Relaxed structures: Pm-3m KMgF3(100) on Imma Zn2SnO4(001) [spinel (100)]

5 cells of KMgF3(100) on 2 of Zn2SnO4(001), with [02-1] along [110]; the film is strained by −0.1% and −4.2% in the plane and +1.6% along its normal. The learned potential PET-MAD placed the film on the substrate, for up to three pairs of terminations. DFT then relaxed up to 6 Å on each side of the interface, with the rest of the substrate held and the rest of the film rigid, and the same atoms of each slab alone.

The interface (75 F, 25 K, 25 Mg, 96 O, 24 Sn and 48 Zn atoms), relaxed in r2SCAN+rVV10:
293
Lattice="5.9844 6.236 0 -5.9844 6.236 0 0 0 57.6" pbc="T T F"
O -1.321 1.557 6.627
O 1.316 1.557 6.628
O -1.34 4.676 6.562
O 1.336 4.676 6.566
O -1.321 7.793 6.627
O 1.316 7.793 6.628
O -1.34 10.912 6.562
O 1.336 10.912 6.566
Sn -0.002 3.121 6.775
Sn -0.002 6.23 6.774
Sn -0.002 9.357 6.775
Sn -0.001 12.466 6.774
Zn -2.993 4.674 7.743
Zn 2.992 4.674 7.743
O -0.005 0.104 8.781
O -0.004 3.012 8.782
O -0.005 6.34 8.781
Zn -4.465 7.793 8.774
Zn -1.53 7.794 8.77
Zn 1.52 7.793 8.774
Zn 4.455 7.794 8.77
O -0.004 9.248 8.782
O -2.996 6.318 8.896
O 2.989 6.318 8.896
O -2.996 9.268 8.897
O 2.988 9.268 8.897
Zn 0 4.676 9.808
Zn -0.001 10.912 9.808
Sn -2.992 3.117 10.947
Sn -2.993 6.235 10.947
Sn 2.992 6.235 10.947
O -4.384 7.794 10.941
O -1.602 7.793 10.943
O 1.601 7.794 10.941
O 4.383 7.793 10.943
Sn -2.992 9.353 10.947
O -4.382 4.675 10.988
O -1.604 4.677 10.987
O 1.602 4.675 10.988
O 4.38 4.677 10.987
Zn 0 1.559 12.171
Zn 0 7.795 12.171
O -2.992 3.224 12.987
O 2.992 3.224 12.987
O -2.992 6.13 12.987
O 2.992 6.13 12.987
Zn -4.488 4.677 13.114
Zn -1.496 4.677 13.114
Zn 1.496 4.677 13.114
Zn 4.488 4.677 13.114
O 0 3.224 13.241
O 0 6.13 13.241
O 0 9.46 13.241
O 0 12.366 13.241
Zn -2.992 7.795 14.057
Zn 2.992 7.795 14.057
Sn 0 0 15.279
O -1.399 1.559 15.284
O 1.399 1.559 15.284
Sn 0 3.118 15.279
O -1.399 4.677 15.273
O 1.399 4.677 15.273
Sn 0 6.236 15.279
O -1.399 7.795 15.284
O 1.399 7.795 15.284
Sn 0 9.354 15.279
O -1.399 10.913 15.273
O 1.399 10.913 15.273
Zn -2.992 4.677 16.501
Zn 2.992 4.677 16.501
O 0 0.106 17.317
O 0 3.013 17.317
O 0 6.341 17.317
O 0 9.248 17.317
Zn -1.496 1.559 17.444
Zn 1.496 1.559 17.444
Zn -1.496 7.795 17.444
Zn 1.496 7.795 17.444
O -2.992 6.341 17.57
O 2.992 6.341 17.57
O -2.992 9.248 17.57
O 2.992 9.248 17.57
Zn 0 4.677 18.387
Zn 0 10.913 18.387
Sn -2.992 3.118 19.609
Sn 2.992 3.118 19.609
O -4.391 4.677 19.614
O -1.593 4.677 19.614
O 1.593 4.677 19.614
O 4.391 4.677 19.614
Sn -2.992 6.236 19.609
Sn 2.992 6.236 19.609
O -4.391 7.795 19.603
O -1.593 7.795 19.603
O 1.593 7.795 19.603
O 4.391 7.795 19.603
Zn 0 1.559 20.83
Zn 0 7.795 20.83
O -2.992 3.224 21.647
O 2.992 3.224 21.647
O -2.992 6.13 21.647
O 2.992 6.13 21.647
Zn -4.488 4.677 21.774
Zn -1.496 4.677 21.774
Zn 1.496 4.677 21.774
Zn 4.488 4.677 21.774
O 0 3.224 21.9
O 0 6.13 21.9
O 0 9.46 21.9
O 0 12.366 21.9
Zn -2.992 7.795 22.716
Zn 2.992 7.795 22.716
Sn 0 0 23.938
O -1.399 1.559 23.944
O 1.399 1.559 23.944
Sn 0 3.118 23.938
O -1.399 4.677 23.933
O 1.399 4.677 23.933
Sn 0 6.236 23.938
O -1.399 7.795 23.944
O 1.399 7.795 23.944
Sn 0 9.354 23.938
O -1.399 10.913 23.933
O 1.399 10.913 23.933
Zn -2.992 4.677 25.16
Zn 2.992 4.677 25.16
O 0.008 0.109 25.972
O 0.007 3.004 25.97
O -0.006 6.343 25.975
O -0.007 9.242 25.974
Zn -1.482 1.545 26.102
Zn -4.472 7.804 26.113
Zn -1.506 7.784 26.103
Zn 1.482 7.795 26.086
O -2.991 6.342 26.247
O 2.976 6.348 26.188
O 2.989 9.231 26.184
O -2.962 9.253 26.246
Zn 0.003 4.664 27.027
Zn 0 10.916 27.027
Sn -2.986 3.125 28.198
O -4.4 4.655 28.244
O -1.602 4.694 28.214
O 1.605 4.667 28.25
O 4.386 4.709 28.247
Sn 2.964 6.236 28.212
O 4.361 7.77 28.25
Sn 3.017 3.146 28.286
Sn -3.021 6.221 28.296
O -4.337 7.827 28.261
O -1.599 7.792 28.341
O 1.574 7.785 28.271
Zn 0.056 1.451 29.573
Zn -0.07 7.562 29.577
O -2.933 3.318 30.224
Zn -1.309 4.398 30.323
O 2.811 6.14 30.28
O -3.087 6.195 30.335
O 0.159 3.127 30.417
Zn 1.331 4.653 30.425
Zn 4.528 4.93 30.406
O -2.685 9.629 30.396
Zn 1.374 10.808 30.432
O 0.043 12.221 30.51
O -0.204 5.962 30.751
Zn 2.211 7.877 30.844
O 0.529 8.938 30.855
Zn -2.48 7.83 31.037
F 1.365 4.75 32.769
Mg -0.424 5.526 32.825
F 2.552 8.382 32.804
F -3.387 8.453 32.788
F 1.428 10.939 32.812
F -1.158 3.64 32.948
F -2.234 6.198 32.927
Mg 0.666 9.115 32.888
Mg -1.563 1.717 33.028
Mg 3.13 4.185 33.022
F 3.792 6.04 32.975
Mg -4.108 6.56 32.994
F -1.101 9.799 33.006
F 0.189 1.101 33.139
F 0.179 7.301 33.228
K 0.715 2.953 34.944
K -2.815 4.191 34.931
F -0.42 5.375 34.948
F 0.806 9.233 34.943
F 3.07 4.141 34.968
F -4.019 6.614 34.968
K 1.945 6.671 34.972
K -1.632 7.892 34.981
F 4.292 7.957 34.986
K -0.458 11.635 34.962
F 0.148 1.052 36.953
F -1.044 3.545 36.988
Mg 3.136 4.163 36.986
F 1.35 4.799 36.998
Mg -0.445 5.416 36.959
F -2.24 6.042 36.976
F 3.749 6.032 36.964
Mg -4.039 6.66 36.979
F 0.151 7.295 36.96
Mg 4.336 7.915 36.986
F -3.447 8.531 36.975
F 2.542 8.531 36.998
Mg 0.755 9.168 36.959
F -1.051 9.779 36.95
F 1.343 11.035 36.997
K 0.749 2.922 38.986
K -2.842 4.17 38.986
F 3.143 4.17 38.986
F -0.448 5.417 38.986
F -4.039 6.664 38.986
K 1.946 6.664 38.986
K -1.645 7.911 38.986
F 4.339 7.911 38.986
F 0.749 9.158 38.986
K -0.448 11.653 38.986
F 0.15 1.052 40.992
F -1.047 3.546 40.992
Mg 3.143 4.17 40.992
F 1.347 4.793 40.992
Mg -0.448 5.417 40.992
F -2.243 6.04 40.992
F 3.741 6.04 40.992
Mg -4.039 6.664 40.992
F 0.15 7.288 40.992
Mg 4.339 7.911 40.992
F -3.44 8.535 40.992
F 2.544 8.535 40.992
Mg 0.749 9.158 40.992
F -1.047 9.782 40.992
F 1.347 11.029 40.992
K 0.749 2.922 42.998
K -2.842 4.17 42.998
F 3.143 4.17 42.998
F -0.448 5.417 42.998
F -4.039 6.664 42.998
K 1.946 6.664 42.998
K -1.645 7.911 42.998
F 4.339 7.911 42.998
F 0.749 9.158 42.998
K -0.448 11.653 42.998
F 0.15 1.052 45.004
F -1.047 3.546 45.004
Mg 3.143 4.17 45.004
F 1.347 4.793 45.004
Mg -0.448 5.417 45.004
F -2.243 6.04 45.004
F 3.741 6.04 45.004
Mg -4.039 6.664 45.004
F 0.15 7.288 45.004
Mg 4.339 7.911 45.004
F -3.44 8.535 45.004
F 2.544 8.535 45.004
Mg 0.749 9.158 45.004
F -1.047 9.782 45.004
F 1.347 11.029 45.004
K 0.744 2.918 47.01
K -2.847 4.166 47.01
F 3.14 4.17 47.014
F -0.45 5.417 47.014
F -4.041 6.665 47.014
K 1.941 6.66 47.01
K -1.65 7.907 47.01
F 4.337 7.912 47.014
F 0.747 9.159 47.014
K -0.453 11.649 47.01
F 0.148 1.052 49.02
F -1.049 3.545 49.02
Mg 3.141 4.171 49.03
F 1.345 4.794 49.02
Mg -0.45 5.418 49.03
F -2.245 6.041 49.02
F 3.739 6.04 49.02
Mg -4.041 6.665 49.03
F 0.148 7.287 49.02
Mg 4.337 7.912 49.03
F -3.443 8.534 49.02
F 2.542 8.535 49.02
Mg 0.747 9.16 49.03
F -1.048 9.782 49.02
F 1.345 11.028 49.02
K 0.747 2.924 50.992
K -2.843 4.171 50.992
F 3.14 4.172 51.038
F -0.45 5.42 51.038
F -4.041 6.667 51.038
K 1.944 6.666 50.992
K -1.646 7.913 50.992
F 4.337 7.914 51.038
F 0.747 9.161 51.038
K -0.45 11.655 50.992

The strained slab of Pm-3m KMgF3(100) alone (75 F, 25 K and 25 Mg atoms), relaxed in r2SCAN+rVV10:
125
Lattice="5.9844 6.236 0 -5.9844 6.236 0 0 0 32" pbc="T T F"
F 0.156 1.049 6.889
F 1.349 4.79 6.897
F -2.24 6.038 6.899
F 2.549 8.532 6.897
F -1.041 9.784 6.912
F -1.043 3.545 7.025
F 3.743 6.039 7.022
F 0.151 7.288 7.023
F -3.44 8.535 7.028
F 1.351 11.028 7.021
Mg 3.144 4.17 7.09
Mg -0.445 5.416 7.086
Mg -4.035 6.664 7.085
Mg 4.346 7.91 7.084
Mg 0.755 9.157 7.088
K 0.753 2.921 8.999
K -2.835 4.17 8.992
F 3.142 4.173 9.049
F -0.444 5.416 9.046
F -4.04 6.66 9.045
K 1.947 6.666 8.992
K -1.638 7.909 8.995
F 4.348 7.906 9.044
F 0.756 9.155 9.048
K -0.443 11.647 8.983
F 0.156 1.047 11.045
F -1.042 3.544 11.045
F 1.351 4.79 11.047
F -2.238 6.038 11.041
F 3.743 6.038 11.048
F 0.154 7.287 11.046
F -3.434 8.532 11.044
F 2.552 8.532 11.042
F -1.04 9.783 11.043
F 1.354 11.026 11.047
Mg 3.148 4.169 11.055
Mg -0.442 5.415 11.055
Mg -4.033 6.661 11.054
Mg 4.346 7.908 11.054
Mg 0.758 9.156 11.055
K 0.754 2.919 13.059
K -2.837 4.166 13.059
F 3.148 4.166 13.059
F -0.443 5.413 13.059
F -4.034 6.66 13.059
K 1.951 6.66 13.059
K -1.64 7.907 13.059
F 4.345 7.907 13.059
F 0.754 9.155 13.059
K -0.443 11.649 13.059
F 0.156 1.048 15.065
F -1.041 3.542 15.065
Mg 3.148 4.166 15.065
F 1.352 4.789 15.065
Mg -0.443 5.413 15.065
F -2.238 6.037 15.065
F 3.746 6.037 15.065
Mg -4.034 6.66 15.065
F 0.156 7.284 15.065
Mg 4.345 7.907 15.065
F -3.435 8.531 15.065
F 2.549 8.531 15.065
Mg 0.754 9.155 15.065
F -1.041 9.778 15.065
F 1.353 11.025 15.065
K 0.754 2.919 17.071
K -2.837 4.166 17.071
F 3.148 4.166 17.071
F -0.443 5.413 17.071
F -4.034 6.66 17.071
K 1.951 6.66 17.071
K -1.64 7.907 17.071
F 4.345 7.907 17.071
F 0.754 9.155 17.071
K -0.443 11.649 17.071
F 0.156 1.048 19.077
F -1.041 3.542 19.077
Mg 3.148 4.166 19.077
F 1.352 4.789 19.077
Mg -0.443 5.413 19.077
F -2.238 6.037 19.077
F 3.746 6.037 19.077
Mg -4.034 6.66 19.077
F 0.156 7.284 19.077
Mg 4.345 7.907 19.077
F -3.435 8.531 19.077
F 2.549 8.531 19.077
Mg 0.754 9.155 19.077
F -1.041 9.778 19.077
F 1.353 11.025 19.077
K 0.749 2.914 21.082
K -2.842 4.162 21.082
F 3.146 4.166 21.087
F -0.445 5.413 21.087
F -4.036 6.661 21.087
K 1.946 6.656 21.082
K -1.645 7.903 21.082
F 4.343 7.908 21.087
F 0.752 9.155 21.087
K -0.448 11.645 21.082
F 0.154 1.048 23.093
F -1.044 3.541 23.092
Mg 3.146 4.167 23.103
F 1.351 4.79 23.093
Mg -0.445 5.414 23.103
F -2.24 6.037 23.093
F 3.744 6.036 23.092
Mg -4.035 6.661 23.103
F 0.153 7.283 23.092
Mg 4.343 7.909 23.103
F -3.437 8.53 23.092
F 2.548 8.531 23.093
Mg 0.752 9.156 23.103
F -1.043 9.778 23.093
F 1.35 11.024 23.092
K 0.753 2.92 25.065
K -2.838 4.168 25.065
F 3.146 4.168 25.111
F -0.445 5.416 25.111
F -4.036 6.663 25.111
K 1.949 6.662 25.065
K -1.641 7.909 25.065
F 4.343 7.91 25.111
F 0.752 9.157 25.111
K -0.444 11.651 25.065

The interface (75 F, 25 K, 25 Mg, 96 O, 24 Sn and 48 Zn atoms), relaxed in r2SCAN+rVV10:
293
Lattice="5.9844 6.236 0 -5.9844 6.236 0 0 0 60.48" pbc="T T F"
O -1.321 1.557 7.942
O 1.316 1.557 7.943
O -1.34 4.676 7.877
O 1.336 4.676 7.88
O -1.321 7.793 7.942
O 1.316 7.793 7.943
O -1.34 10.912 7.877
O 1.336 10.912 7.88
Sn -0.002 3.121 8.089
Sn -0.002 6.23 8.089
Sn -0.002 9.357 8.089
Sn -0.001 12.466 8.089
Zn -2.993 4.674 9.057
Zn 2.992 4.674 9.057
O -0.005 0.104 10.096
O -0.004 3.012 10.096
O -0.005 6.34 10.096
Zn -4.465 7.793 10.089
Zn -1.53 7.794 10.084
Zn 1.52 7.793 10.089
Zn 4.455 7.794 10.084
O -0.004 9.248 10.096
O -2.996 6.318 10.21
O 2.989 6.318 10.21
O -2.996 9.268 10.211
O 2.988 9.268 10.211
Zn 0 4.676 11.122
Zn -0.001 10.912 11.122
Sn -2.992 3.117 12.261
O -4.382 4.675 12.302
O -1.604 4.677 12.302
O 1.602 4.675 12.302
O 4.38 4.677 12.302
Sn -2.993 6.235 12.261
Sn 2.992 6.235 12.261
O -4.384 7.794 12.256
O -1.602 7.793 12.258
O 1.601 7.794 12.256
O 4.383 7.793 12.258
Sn -2.992 9.353 12.261
Zn 0 1.559 13.485
Zn 0 7.795 13.485
O -2.992 3.224 14.301
O 2.992 3.224 14.301
O -2.992 6.13 14.301
O 2.992 6.13 14.301
Zn -4.488 4.677 14.428
Zn -1.496 4.677 14.428
Zn 1.496 4.677 14.428
Zn 4.488 4.677 14.428
O 0 3.224 14.555
O 0 6.13 14.555
O 0 9.46 14.555
O 0 12.366 14.555
Zn -2.992 7.795 15.371
Zn 2.992 7.795 15.371
Sn 0 0 16.593
O -1.399 1.559 16.599
O 1.399 1.559 16.599
Sn 0 3.118 16.593
O -1.399 4.677 16.587
O 1.399 4.677 16.587
Sn 0 6.236 16.593
O -1.399 7.795 16.599
O 1.399 7.795 16.599
Sn 0 9.354 16.593
O -1.399 10.913 16.587
O 1.399 10.913 16.587
Zn -2.992 4.677 17.815
Zn 2.992 4.677 17.815
O 0 0.106 18.631
O 0 3.013 18.631
O 0 6.341 18.631
O 0 9.248 18.631
Zn -1.496 1.559 18.758
Zn 1.496 1.559 18.758
Zn -1.496 7.795 18.758
Zn 1.496 7.795 18.758
O -2.992 6.341 18.885
O 2.992 6.341 18.885
O -2.992 9.248 18.885
O 2.992 9.248 18.885
Zn 0 4.677 19.701
Zn 0 10.913 19.701
Sn -2.992 3.118 20.923
Sn 2.992 3.118 20.923
O -4.391 4.677 20.929
O -1.593 4.677 20.929
O 1.593 4.677 20.929
O 4.391 4.677 20.929
Sn -2.992 6.236 20.923
Sn 2.992 6.236 20.923
O -4.391 7.795 20.917
O -1.593 7.795 20.917
O 1.593 7.795 20.917
O 4.391 7.795 20.917
Zn 0 1.559 22.145
Zn 0 7.795 22.145
O -2.992 3.224 22.961
O 2.992 3.224 22.961
O -2.992 6.13 22.961
O 2.992 6.13 22.961
Zn -4.488 4.677 23.088
Zn -1.496 4.677 23.088
Zn 1.496 4.677 23.088
Zn 4.488 4.677 23.088
O 0 3.224 23.215
O 0 6.13 23.215
O 0 9.46 23.215
O 0 12.366 23.215
Zn -2.992 7.795 24.031
Zn 2.992 7.795 24.031
O -1.399 4.677 25.247
O 1.399 4.677 25.247
O -1.399 10.913 25.247
O 1.399 10.913 25.247
Sn 0 0 25.253
O -1.399 1.559 25.259
O 1.399 1.559 25.259
Sn 0 3.118 25.253
Sn 0 6.236 25.253
O -1.399 7.795 25.259
O 1.399 7.795 25.259
Sn 0 9.354 25.253
Zn -2.992 4.677 26.475
Zn 2.992 4.677 26.475
O -0.006 0.112 27.281
O 0.006 3.008 27.281
O 0.002 6.347 27.285
O -0.003 9.244 27.285
Zn -4.459 7.809 27.387
Zn -1.494 7.808 27.424
Zn 1.493 7.783 27.424
Zn 4.458 7.783 27.385
O -2.974 6.345 27.517
O 2.972 9.246 27.516
O 2.972 6.328 27.572
O -2.972 9.264 27.572
Zn 0.025 4.679 28.326
Zn -0.024 10.913 28.325
Sn -3.016 3.143 29.549
O -4.403 4.693 29.522
O -1.583 4.667 29.521
O -4.362 7.775 29.494
O 4.362 7.823 29.491
O 1.617 4.663 29.584
O 4.37 4.698 29.585
Sn -2.972 6.217 29.551
Sn 2.96 6.254 29.629
O -1.6 7.786 29.598
O 1.6 7.808 29.599
Sn -2.957 9.342 29.629
Zn -0.001 1.56 30.566
Zn -0.002 7.796 30.921
O -3.034 3.318 31.594
Zn 1.272 4.491 31.641
Zn -1.336 4.814 31.636
O -2.95 6.05 31.597
Zn 1.335 10.781 31.644
Zn -1.267 11.108 31.642
O 2.621 3.07 31.667
O 3.372 6.3 31.666
O 0.185 6.042 31.768
O -0.186 9.549 31.767
O -0.288 3.037 31.902
O -5.692 6.321 31.903
Zn -4.062 7.513 32.302
Zn 4.06 8.096 32.303
K 1.567 7.093 34.14
K -1.603 8.592 34.155
F -1.929 2.086 34.278
F -4.082 7.348 34.28
F 2.976 4.724 34.395
K 0.569 3.538 34.516
K -3.002 4.726 34.485
F -0.726 5.899 34.464
K 5.386 5.912 34.517
F 0.697 9.803 34.459
F -0.014 1.61 36.276
Mg -1.828 2.195 36.421
F 2.37 2.866 36.414
F -1.217 4.06 36.407
Mg 2.977 4.728 36.38
F -4.796 5.395 36.411
F 1.172 5.352 36.419
Mg -0.63 5.981 36.409
F 3.586 6.587 36.418
Mg -4.185 7.258 36.422
F -0.013 7.847 36.374
F 2.4 9.102 36.449
Mg 0.603 9.713 36.407
F -1.201 10.338 36.418
F -2.428 6.59 36.455
F -1.778 2.21 38.416
K 0.587 3.498 38.434
K -3.006 4.728 38.432
F 2.978 4.728 38.415
F -0.617 5.972 38.419
K 5.368 5.96 38.434
F -4.236 7.249 38.417
K 1.776 7.215 38.41
K -1.805 8.479 38.41
F 0.589 9.722 38.419
F -0.014 1.611 40.431
Mg -1.81 2.235 40.431
F 2.379 2.858 40.431
F -1.211 4.105 40.431
Mg 2.978 4.729 40.431
F -4.802 5.353 40.431
F 1.183 5.352 40.431
Mg -0.613 5.976 40.431
F -2.408 6.6 40.431
F 3.576 6.6 40.431
Mg -4.203 7.223 40.431
F -0.014 7.847 40.431
F 2.379 9.094 40.431
Mg 0.584 9.718 40.431
F -1.211 10.341 40.431
F -1.81 2.235 42.437
K 0.584 3.482 42.437
K -3.007 4.729 42.437
F 2.978 4.729 42.437
F -0.613 5.976 42.437
K 5.372 5.976 42.437
F -4.203 7.223 42.437
K 1.781 7.223 42.437
K -1.81 8.47 42.437
F 0.584 9.718 42.437
F -0.014 1.611 44.443
Mg -1.81 2.235 44.443
F 2.379 2.858 44.443
F -1.211 4.105 44.443
Mg 2.978 4.729 44.443
F -4.802 5.353 44.443
F 1.183 5.352 44.443
Mg -0.613 5.976 44.443
F -2.408 6.6 44.443
F 3.576 6.6 44.443
Mg -4.203 7.223 44.443
F -0.014 7.847 44.443
F 2.379 9.094 44.443
Mg 0.584 9.718 44.443
F -1.211 10.341 44.443
F -1.81 2.235 46.449
K 0.584 3.482 46.449
K -3.007 4.729 46.449
F 2.978 4.729 46.449
F -0.613 5.976 46.449
K 5.372 5.976 46.449
F -4.203 7.223 46.449
K 1.781 7.223 46.449
K -1.81 8.47 46.449
F 0.584 9.718 46.449
F -0.015 1.611 48.464
Mg -1.809 2.237 48.453
F 2.378 2.859 48.46
F -1.212 4.106 48.46
Mg 2.979 4.731 48.453
F -4.803 5.354 48.46
F 1.182 5.353 48.464
Mg -0.612 5.978 48.453
F -2.408 6.6 48.464
F 3.575 6.601 48.46
Mg -4.202 7.225 48.453
F -0.016 7.848 48.46
F 2.379 9.094 48.464
Mg 0.585 9.72 48.453
F -1.211 10.341 48.464
F -1.812 2.236 50.46
K 0.582 3.483 50.51
K -3.008 4.73 50.51
F 2.976 4.73 50.46
F -0.615 5.978 50.46
K 5.37 5.977 50.51
F -4.205 7.225 50.46
K 1.779 7.224 50.51
K -1.811 8.471 50.51
F 0.582 9.719 50.46
Mg -1.813 2.237 52.419
Mg 2.975 4.732 52.419
Mg -0.616 5.979 52.419
Mg -4.206 7.226 52.419
Mg 0.581 9.721 52.419
F 2.376 2.861 52.477
F -1.215 4.108 52.477
F -4.805 5.355 52.477
F 3.573 6.603 52.477
F -0.018 7.85 52.477
F -0.018 1.611 52.61
F 1.178 5.352 52.61
F -2.412 6.6 52.61
F 2.375 9.094 52.61
F -1.215 10.341 52.61

The strained slab of Pm-3m KMgF3(100) alone (75 F, 25 K and 25 Mg atoms), relaxed in r2SCAN+rVV10:
125
Lattice="5.9844 6.236 0 -5.9844 6.236 0 0 0 32" pbc="T T F"
F -1.811 2.242 6.894
K 0.584 3.488 6.947
K -3.008 4.735 6.947
F 2.978 4.735 6.894
F -0.615 5.983 6.894
K 5.372 5.983 6.945
F -4.204 7.229 6.895
K 1.781 7.23 6.947
K -1.808 8.474 6.948
F 0.584 9.725 6.895
F -0.015 1.617 8.914
Mg -1.81 2.241 8.892
F 2.378 2.865 8.91
F -1.211 4.112 8.91
Mg 2.978 4.736 8.892
F -4.803 5.359 8.911
F 1.183 5.36 8.913
Mg -0.613 5.983 8.892
F -2.409 6.606 8.915
F 3.576 6.606 8.909
Mg -4.204 7.23 8.893
F -0.015 7.854 8.909
F 2.379 9.101 8.916
Mg 0.584 9.724 8.893
F -1.212 10.347 8.915
F -1.809 2.24 10.915
K 0.585 3.488 10.923
K -3.006 4.735 10.922
F 2.978 4.735 10.914
F -0.612 5.982 10.914
K 5.372 5.983 10.922
F -4.203 7.229 10.915
K 1.782 7.229 10.922
K -1.81 8.477 10.921
F 0.584 9.723 10.915
F -0.013 1.617 12.927
Mg -1.809 2.24 12.927
F 2.38 2.864 12.927
F -1.21 4.111 12.927
Mg 2.979 4.735 12.927
F -4.801 5.358 12.927
F 1.184 5.358 12.927
Mg -0.612 5.982 12.927
F -2.407 6.605 12.927
F 3.577 6.605 12.927
Mg -4.202 7.229 12.927
F -0.013 7.853 12.927
F 2.38 9.1 12.927
Mg 0.585 9.723 12.927
F -1.21 10.347 12.927
F -1.809 2.24 14.933
K 0.585 3.487 14.933
K -3.005 4.734 14.933
F 2.979 4.735 14.933
F -0.612 5.982 14.933
K 5.373 5.982 14.933
F -4.202 7.229 14.933
K 1.782 7.229 14.933
K -1.809 8.476 14.933
F 0.585 9.723 14.933
F -0.013 1.617 16.939
Mg -1.809 2.24 16.939
F 2.38 2.864 16.939
F -1.21 4.111 16.939
Mg 2.979 4.735 16.939
F -4.801 5.358 16.939
F 1.184 5.358 16.939
Mg -0.612 5.982 16.939
F -2.407 6.605 16.939
F 3.577 6.605 16.939
Mg -4.202 7.229 16.939
F -0.013 7.853 16.939
F 2.38 9.1 16.939
Mg 0.585 9.723 16.939
F -1.21 10.347 16.939
F -1.809 2.24 18.945
K 0.585 3.487 18.945
K -3.005 4.734 18.945
F 2.979 4.735 18.945
F -0.612 5.982 18.945
K 5.373 5.982 18.945
F -4.202 7.229 18.945
K 1.782 7.229 18.945
K -1.809 8.476 18.945
F 0.585 9.723 18.945
Mg -1.808 2.242 20.949
Mg 2.98 4.737 20.949
Mg -0.611 5.984 20.949
Mg -4.201 7.231 20.949
Mg 0.586 9.725 20.949
F -0.013 1.617 20.96
F 2.379 2.865 20.956
F -1.211 4.112 20.956
F -4.802 5.359 20.956
F 1.183 5.358 20.96
F -2.407 6.605 20.96
F 3.576 6.606 20.956
F -0.014 7.854 20.956
F 2.38 9.1 20.96
F -1.21 10.347 20.96
F -1.811 2.241 22.957
K 0.584 3.488 23.006
K -3.007 4.736 23.006
F 2.977 4.736 22.957
F -0.614 5.983 22.957
K 5.371 5.983 23.006
F -4.204 7.23 22.957
K 1.78 7.23 23.006
K -1.81 8.477 23.006
F 0.583 9.725 22.957
Mg -1.812 2.243 24.915
Mg 2.976 4.737 24.915
Mg -0.615 5.985 24.915
Mg -4.205 7.232 24.915
Mg 0.582 9.726 24.915
F 2.377 2.867 24.973
F -1.214 4.114 24.973
F -4.804 5.361 24.973
F 3.574 6.608 24.973
F -0.017 7.855 24.973
F -0.017 1.616 25.106
F 1.179 5.358 25.106
F -2.411 6.605 25.106
F 2.376 9.1 25.106
F -1.214 10.347 25.106
